Relaxed surfaces of Ga3SeTe2 (Cm)

Miller indices refer to the conventional cell with roughly a = 6.9 Å, b = 12.0 Å, c = 8.5 Å, beta = 105.7°. A slab's termination, or an adsorbate's site, needn't be the most stable one. Unless it was free, the lattice is the bulk crystal's, which may come from another functional.

A (001) slab (12 Ga, 4 Se and 8 Te atoms), relaxed in r2SCAN+rVV10 with the first 12 atoms held:
24
Lattice="6.8697 0 0 3.4363 5.9485 0 0 0 27.5298" pbc="T T F"
Ga 6.781 0.153 10.807
Ga 3.528 2.027 10.802
Ga 6.786 3.907 10.802
Te 2.261 0.043 12.047
Se 5.696 2.033 11.982
Te 9.138 4.012 12.047
Te 4.53 0.097 15.483
Te 7.956 2.075 15.483
Se 4.528 4.057 15.547
Ga 5.61 2.183 16.733
Ga 2.358 4.057 16.725
Ga 5.614 5.936 16.725
Te 2.262 0.046 7.126
Te 9.135 4.013 7.126
Se 5.698 2.029 7.206
Ga 6.784 0.149 8.378
Ga 3.525 2.028 8.374
Ga 6.787 3.911 8.374
Ga 5.612 2.178 19.16
Ga 2.354 4.058 19.154
Ga 5.614 5.94 19.154
Se 4.526 4.061 20.326
Te 4.526 0.092 20.405
Te 7.962 2.076 20.405

A (010) slab (12 Ga, 4 Se and 8 Te atoms), relaxed in r2SCAN+rVV10:
24
Lattice="6.8683 0 0 2.3432 8.3527 0 0 0 24.1689" pbc="T T F"
Te 6.824 2.524 6.984
Te 2.355 5.829 6.972
Ga 1.966 1.261 7.803
Ga 4.317 7.163 7.784
Ga 5.693 1.201 8.969
Ga 8.051 7.108 8.967
Se 3.559 2.474 9.138
Se 5.884 5.892 9.105
Ga 2.462 1.215 11.017
Te 6.936 2.417 11.046
Ga 4.808 7.124 11.011
Te 2.421 5.916 11.055
Te 3.502 2.417 13.123
Te 5.855 5.916 13.114
Ga 5.896 1.215 13.152
Ga 8.242 7.124 13.158
Se 6.993 2.474 15.03
Se 2.45 5.892 15.064
Ga 2.259 1.201 15.199
Ga 4.617 7.108 15.202
Ga 5.4 1.261 16.366
Ga 7.751 7.163 16.385
Te 3.39 2.524 17.185
Te 5.789 5.829 17.197

A (133) slab (36 Ga, 12 Se and 24 Te atoms), relaxed in r2SCAN+rVV10 with the first 29 atoms held:
72
Lattice="11.897 0 0 -3.9218 14.1942 0 0 0 26.3265" pbc="T T F"
Ga -1.892 9.986 10.904
Te 5.993 1.757 11.108
Te 9.962 1.751 11.111
Se -1.891 7.538 11.228
Te 2.075 7.506 11.173
Te 6.046 7.498 11.178
Ga -0.012 7.354 12.82
Ga 8.132 7.361 12.824
Ga 2.183 11.566 12.765
Ga 5.936 11.56 12.764
Ga 4.058 7.209 12.925
Ga -1.893 11.417 12.868
Se 4.062 13.135 13.076
Te 0.092 13.168 13.133
Te 8.02 13.174 13.129
Te 0.098 4.721 13.199
Te 8.024 4.729 13.194
Se 4.058 4.761 13.25
Ga 2.184 4.584 14.845
Ga 5.938 4.577 14.841
Ga -0.011 8.783 14.785
Ga 8.132 8.789 14.786
Ga 10.007 4.432 14.947
Ga 4.056 8.64 14.889
Se -1.885 10.358 15.097
Te 6.048 1.944 15.221
Te 2.077 1.951 15.215
Te 2.072 10.396 15.15
Te 6.042 10.391 15.154
Te 2.076 13.608 7.336
Te 6.039 13.609 7.337
Se -1.89 13.683 7.444
Te 0.019 3.243 7.547
Te 4.043 3.241 7.543
Se 7.98 3.127 7.686
Ga 2.031 1.871 8.315
Ga 6.076 1.936 8.366
Ga 9.884 1.938 8.37
Ga 0.003 12.999 8.84
Ga 8.113 12.999 8.838
Ga 4.058 12.862 8.911
Te 0.08 10.332 9.13
Te 8.035 10.332 9.128
Se 4.059 10.386 9.192
Ga 0.151 0.186 10.801
Ga 3.911 0.182 10.805
Ga 2.172 10.176 10.763
Ga 5.945 10.168 10.762
Ga 7.977 0.034 10.903
Se 2.033 1.742 10.851
Se 9.983 1.93 15.192
Ga -0.042 1.78 16.756
Ga 8.141 2.069 16.756
Ga 2.164 6 16.838
Ga 5.909 6.038 16.814
Ga 4.074 1.62 16.876
Ga 10.039 5.921 16.901
Te 0.111 7.646 17.217
Se 4.032 7.574 17.156
Te 8.016 7.63 17.2
Te 8.074 13.527 17.77
Se 0.285 13.593 17.821
Ga 8.089 3.854 18.328
Te 8.116 0.444 18.844
Ga -0.132 3.284 18.752
Ga 4.047 3.114 18.857
Ga 2.264 0.613 19.122
Te 2.015 4.747 19.302
Se 10.032 4.948 19.251
Te 5.953 4.952 19.334
Ga 5.329 0.95 19.514
Ga 10.801 1.051 19.486

A (011) slab (24 Ga, 8 Se and 16 Te atoms), relaxed in r2SCAN+rVV10 with the first 28 atoms held:
48
Lattice="6.8683 0 0 2.3432 14.5384 0 0 0 30.8131" pbc="T T F"
Ga 3.442 4.101 11.622
Se 4.527 6.316 11.737
Se 3.429 13.235 12.237
Ga 6.877 0.913 12.353
Ga 6.691 5.635 12.708
Te 7.958 7.972 12.821
Te 4.528 0.279 13.428
Ga 3.443 2.704 13.609
Ga 3.442 7.178 13.781
Te 4.523 9.604 13.967
Te 1.093 1.908 14.572
Ga 6.691 4.241 14.694
Ga 6.876 8.971 15.04
Se 7.962 11.186 15.156
Se 4.52 3.566 15.656
Ga 3.443 5.783 15.771
Ga 3.257 10.505 16.126
Te 4.523 12.842 16.239
Te 1.093 5.149 16.846
Ga 6.877 7.574 17.028
Ga 6.876 12.048 17.2
Te 7.958 14.474 17.385
Te 4.528 6.778 17.99
Ga 3.257 9.111 18.112
Ga 3.442 13.841 18.458
Se 2.184 1.518 18.574
Se 7.955 8.436 19.074
Ga 6.877 10.653 19.189
Te 6.74 14.378 6.969
Se 1.119 1.517 8.275
Ga 8.74 14.258 8.467
Ga 3.285 0.704 9.208
Te 4.505 3.102 9.407
Ga 6.872 2.349 10.369
Te 1.091 4.755 10.541
Ga 8.721 12.834 10.453
Te 6.74 11.439 11.09
Ga 5.634 13.843 11.219
Ga 4.383 0.903 19.597
Te 5.487 3.307 19.714
Te 4.527 9.999 20.276
Ga 0.6 1.913 20.351
Ga 3.439 12.405 20.442
Te 7.941 11.65 21.404
Ga 6.721 14.046 21.609
Ga 0.622 0.497 22.343
Se 4.552 13.237 22.538
Te 5.492 0.378 23.843
